Relaxed surfaces of SrRbAuTe (P4/mmm)

Miller indices refer to the conventional cell with roughly a = 4.7 Å, c = 6.9 Å. A slab's termination, or an adsorbate's site, needn't be the most stable one. Unless it was free, the lattice is the bulk crystal's, which may come from another functional.

A (001) slab (2 Au, 2 Rb, 2 Sr and 2 Te atoms), relaxed in r2SCAN+rVV10 with the first 4 atoms held:
8
Lattice="4.7035 0 0 0 4.7035 0 0 0 26.2731" pbc="T T F"
Sr 0 0 11.408
Te 2.352 2.352 11.408
Au 0 0 14.865
Rb 2.352 2.352 14.865
Rb 2.352 2.352 7.89
Au 0 0 8.222
Sr 0 0 18.158
Te 2.352 2.352 18.384

A (110) slab (5 Au, 5 Rb, 5 Sr and 5 Te atoms), relaxed in r2SCAN+rVV10:
20
Lattice="6.6518 0 0 0 6.9154 0 0 0 29.2035" pbc="T T F"
Rb 3.326 3.458 7.542
Au 0 3.458 7.834
Te 3.326 0 7.99
Sr 0 0 8.17
Au 3.326 3.458 11.095
Rb 0 3.458 11.221
Te 0 0 11.347
Sr 3.326 0 11.278
Sr 0 0 14.602
Te 3.326 0 14.602
Au 0 3.458 14.602
Rb 3.326 3.458 14.602
Te 0 0 17.857
Sr 3.326 0 17.925
Rb 0 3.458 17.983
Au 3.326 3.458 18.108
Sr 0 0 21.033
Te 3.326 0 21.214
Au 0 3.458 21.37
Rb 3.326 3.458 21.661

A (113) slab (7 Au, 7 Rb, 7 Sr and 7 Te atoms), relaxed in r2SCAN+rVV10 with the first 12 atoms held:
28
Lattice="6.6518 0 0 3.3259 12.1398 0 0 0 30.1093" pbc="T T F"
Sr 3.326 10.612 12.686
Te 6.652 10.612 12.686
Au 3.326 3.175 13.634
Rb 6.652 3.175 13.634
Te 3.326 7.879 14.581
Sr 6.652 7.879 14.581
Rb 3.326 0.442 15.528
Au 6.652 0.442 15.528
Sr 3.326 5.145 16.476
Te 6.652 5.145 16.476
Rb 3.326 9.848 17.423
Au 6.652 9.848 17.423
Rb 3.326 11.602 7.846
Au 6.652 11.846 8.211
Rb 6.652 8.726 9.714
Au 3.326 8.944 9.991
Te 6.652 1.236 10.79
Sr 3.326 1.119 10.985
Rb 3.326 5.929 11.619
Au 6.652 6.183 11.969
Sr 6.652 2.29 18.092
Te 3.326 2.553 18.419
Au 3.326 7.05 19.325
Rb 6.652 6.719 19.655
Sr 6.652 11.787 20.025
Te 3.326 12.036 20.231
Sr 3.326 9.21 21.662
Te 6.652 9.256 22.037

A (111) slab (10 Au, 10 Rb, 10 Sr and 10 Te atoms), relaxed in r2SCAN+rVV10:
40
Lattice="6.6518 0 0 0 15.3472 0 0 0 30.8863" pbc="T T F"
Rb 3.326 3.376 7.634
Au 0 3.938 7.848
Te 0 13.777 9.442
Te 3.326 6.237 9.572
Sr 0 6.343 9.759
Sr 3.326 14.188 9.896
Rb 3.326 9.594 10.372
Rb 0 1.807 10.55
Au 3.326 1.786 10.822
Au 0 9.343 10.982
Sr 0 12.407 12.417
Te 0 4.715 12.524
Te 3.326 12.391 12.496
Sr 3.326 4.972 12.55
Au 0 0.305 13.697
Au 3.326 8.087 13.682
Rb 3.326 0.183 14.049
Rb 0 7.861 14.052
Sr 0 3.349 15.443
Te 3.326 3.349 15.443
Te 0 11.023 15.443
Sr 3.326 11.023 15.443
Rb 3.326 6.515 16.837
Rb 0 14.184 16.834
Au 0 6.394 17.189
Au 3.326 13.958 17.204
Sr 3.326 1.726 18.336
Te 0 1.984 18.362
Te 3.326 9.654 18.391
Sr 0 9.638 18.47
Au 0 12.703 19.905
Au 3.326 4.912 20.064
Rb 0 4.891 20.336
Rb 3.326 12.452 20.514
Sr 3.326 7.857 20.991
Sr 0 0.355 21.127
Te 3.326 0.461 21.315
Te 0 8.268 21.444
Au 0 2.76 23.039
Rb 3.326 3.322 23.253

A (111) slab (5 Au, 5 Rb, 5 Sr and 5 Te atoms), relaxed in r2SCAN+rVV10 with the first 8 atoms held:
20
Lattice="6.6518 0 0 3.3259 7.6736 0 0 0 29.3877" pbc="T T F"
Te 3.326 3.349 12.446
Sr 6.652 3.349 12.446
Rb 3.326 6.465 13.945
Au 6.652 6.465 13.945
Sr 3.326 1.908 15.443
Te 6.652 1.908 15.443
Au 3.326 5.024 16.942
Rb 6.652 5.024 16.942
Rb 6.652 1.778 7.672
Au 3.326 2.305 7.86
Te 6.652 4.755 9.47
Sr 3.326 4.796 9.627
Rb 3.326 0.312 10.72
Au 6.652 0.225 10.752
Sr 6.652 0.406 18.391
Te 3.326 0.558 18.395
Au 6.652 3.511 20.034
Rb 3.326 3.526 20.292
Sr 6.652 6.443 21.035
Te 3.326 6.877 21.397

A (112) slab (7 Au, 7 Rb, 7 Sr and 7 Te atoms), relaxed in r2SCAN+rVV10 with the first 16 atoms held:
28
Lattice="6.6518 0 0 0 9.5952 0 0 0 32.679" pbc="T T F"
Rb 0 0.186 12.744
Au 3.326 0.186 12.744
Sr 0 4.984 12.744
Te 3.326 4.984 12.744
Te 0 2.678 15.141
Sr 3.326 2.678 15.141
Au 0 7.476 15.141
Rb 3.326 7.476 15.141
Sr 0 0.373 17.538
Te 3.326 0.373 17.538
Rb 0 5.17 17.538
Au 3.326 5.17 17.538
Au 0 2.865 19.935
Rb 3.326 2.865 19.935
Te 0 7.662 19.935
Sr 3.326 7.662 19.935
Te 3.326 9.514 8.049
Sr 0 0.03 8.411
Rb 3.326 2.88 9.899
Au 0 2.551 10.318
Te 0 7.084 10.31
Sr 3.326 7.52 10.583
Sr 0 5.42 22.146
Au 3.326 0.249 22.157
Te 3.326 5.315 22.346
Rb 0 0.541 22.482
Au 0 7.37 24.553
Rb 3.326 7.726 24.815

A (211) slab (14 Au, 14 Rb, 14 Sr and 14 Te atoms), relaxed in r2SCAN+rVV10 with the first 20 atoms held:
56
Lattice="9.5952 0 0 -4.2384 15.8457 0 0 0 29.987" pbc="T T F"
Rb 2.492 6.364 12.981
Sr 7.29 6.364 12.981
Sr 0.373 14.287 12.981
Rb 5.17 14.287 12.981
Te 0 4.188 13.987
Au 4.798 4.188 13.987
Au -2.119 12.111 13.987
Te 2.678 12.111 13.987
Sr 2.306 2.013 14.994
Rb 7.103 2.013 14.994
Rb 0.186 9.936 14.994
Sr 4.984 9.936 14.994
Au 2.492 7.76 16
Te 7.29 7.76 16
Te 0.373 15.683 16
Au 5.17 15.683 16
Sr 0 5.585 17.006
Rb 4.798 5.585 17.006
Rb -2.119 13.507 17.006
Sr 2.678 13.507 17.006
Au 6.47 8.941 7.765
Te 0.689 1.446 8.121
Rb -0.231 7.057 8.277
Rb 3.058 15.322 8.452
Sr 4.993 6.913 9.327
Sr -2.207 14.806 9.397
Au 2.371 5.363 9.691
Au 4.978 12.817 9.871
Te 0.539 13.081 9.898
Te 7.29 4.926 10.094
Rb 4.528 2.775 10.531
Rb -2.057 10.678 10.604
Sr -0.104 2.657 10.969
Sr 2.633 10.876 11.076
Au 0.414 8.569 11.517
Au 7.005 0.602 11.767
Te 4.981 8.67 11.994
Te 2.334 0.602 12.127
Te 2.277 3.424 17.86
Te 4.987 11.202 17.993
Au 7.201 3.423 18.22
Au -0.042 11.302 18.47
Sr -2.26 8.995 18.911
Sr 4.716 1.369 19.018
Rb 2.429 9.194 19.383
Rb 0.083 1.25 19.456
Te 2.678 14.946 19.893
Te -0.166 6.791 20.089
Au 4.99 7.054 20.116
Au -1.998 14.508 20.297
Sr 2.58 5.065 20.59
Sr 4.975 12.959 20.66
Rb 6.91 4.55 21.535
Rb 0.604 12.815 21.71
Te 3.922 2.58 21.866
Au 3.498 10.93 22.222

A (211) slab (20 Au, 20 Rb, 20 Sr and 20 Te atoms), relaxed in r2SCAN+rVV10 with the first 20 atoms held:
80
Lattice="9.5952 0 0 -4.2384 15.8457 0 0 0 36.0243" pbc="T T F"
Au 2.492 7.76 16
Te 7.29 7.76 16
Te 0.373 15.683 16
Au 5.17 15.683 16
Sr 0 5.585 17.006
Rb 4.798 5.585 17.006
Rb -2.119 13.507 17.006
Sr 2.678 13.507 17.006
Te 2.306 3.409 18.012
Au 7.103 3.409 18.012
Au 0.186 11.332 18.012
Te 4.984 11.332 18.012
Rb -0.186 1.233 19.018
Sr 4.611 1.233 19.018
Sr -2.306 9.156 19.018
Rb 2.492 9.156 19.018
Te 0 6.981 20.025
Au 4.798 6.981 20.025
Au -2.119 14.904 20.025
Te 2.678 14.904 20.025
Au 6.757 7.831 7.365
Rb -0.425 5.007 7.483
Te 0.731 1.324 8.208
Rb 3.134 15.193 8.653
Sr 4.819 6.881 9.402
Sr -2.182 14.603 9.61
Rb -1.328 9.816 9.782
Au 2.044 5.343 9.857
Au 1.92 8.2 9.947
Te 0.623 12.976 9.949
Rb 4.152 2.589 10.018
Te 7.007 4.672 10.253
Sr 3.062 10.947 10.94
Au 5.927 12.209 10.856
Sr -0.074 2.698 11.047
Au 6.795 0.796 11.717
Te 5.419 8.732 11.974
Te 2.311 0.591 12.226
Rb 2.492 6.595 12.923
Sr 0.356 14.224 13.007
Rb 4.871 14.517 12.991
Sr 6.964 6.018 13.18
Au -2.274 12.082 13.33
Au 4.582 4.032 13.702
Te 0.052 4.266 14.005
Te 2.68 12.036 14.022
Rb 0.054 9.979 14.833
Rb 7.055 2.034 14.877
Sr 5.151 10.071 14.953
Sr 2.305 2.047 15.065
Sr 4.984 12.694 20.959
Sr 2.139 4.67 21.071
Rb 0.234 12.707 21.147
Rb 7.236 4.762 21.191
Te 4.609 2.705 22.002
Te -2.357 10.475 22.02
Au 2.707 10.709 22.322
Au -0.031 2.659 22.694
Sr 0.326 8.722 22.844
Rb 2.419 0.224 23.033
Sr 6.934 0.517 23.017
Rb 4.797 8.146 23.102
Te 4.978 14.149 23.798
Te 1.87 6.009 24.05
Au 0.495 13.945 24.307
Sr -2.232 12.043 24.977
Sr 4.228 3.794 25.084
Au 1.363 2.532 25.169
Te 0.283 10.069 25.771
Rb 3.138 12.152 26.006
Te 6.667 1.765 26.075
Au 5.37 6.541 26.078
Rb -0.977 4.925 26.242
Au 5.246 9.398 26.167
Sr 9.471 0.138 26.414
Sr 2.47 7.859 26.622
Rb -0.083 15.393 27.371
Te -3.036 13.417 27.816
Rb -1.881 9.734 28.541
Au 0.533 6.91 28.66

A (113) slab (14 Au, 14 Rb, 14 Sr and 14 Te atoms), relaxed in r2SCAN+rVV10:
56
Lattice="6.6518 0 0 0 24.2797 0 0 0 29.162" pbc="T T F"
Rb 0 23.734 7.699
Au 3.326 23.823 8.111
Te 3.326 3.85 8.829
Te 0 15.916 8.892
Sr 3.326 15.921 9.326
Sr 0 3.932 9.374
Rb 0 8.927 9.519
Rb 3.326 20.802 9.578
Au 3.326 9.231 10.021
Au 0 21.202 9.95
Te 0 1.132 10.823
Sr 3.326 1.181 10.752
Te 3.326 13.222 10.876
Sr 0 13.531 11.127
Rb 3.326 6.197 11.469
Rb 0 18.229 11.543
Au 0 6.103 11.639
Au 3.326 18.023 11.709
Te 0 10.554 12.649
Te 3.326 22.642 12.61
Sr 0 22.7 12.668
Sr 3.326 10.601 12.779
Au 3.326 3.352 13.449
Rb 0 3.213 13.643
Au 0 15.484 13.662
Rb 3.326 15.237 13.799
Sr 0 7.879 14.581
Te 3.326 7.879 14.581
Te 0 20.018 14.581
Sr 3.326 20.018 14.581
Rb 3.326 0.52 15.363
Au 0 0.273 15.5
Rb 0 12.545 15.519
Au 3.326 12.406 15.713
Sr 3.326 5.157 16.383
Te 0 5.203 16.513
Sr 0 17.337 16.494
Te 3.326 17.395 16.552
Au 0 9.654 17.523
Au 3.326 22.014 17.453
Rb 0 21.808 17.619
Rb 3.326 9.561 17.693
Sr 0 2.226 18.035
Te 3.326 2.536 18.286
Te 0 14.625 18.339
Sr 3.326 14.577 18.41
Au 3.326 6.527 19.141
Au 0 18.835 19.212
Rb 0 6.831 19.643
Rb 3.326 19.235 19.584
Sr 0 11.825 19.787
Sr 3.326 24.116 19.835
Te 3.326 11.907 20.333
Te 0 24.121 20.27
Au 3.326 16.214 21.051
Rb 0 16.303 21.463
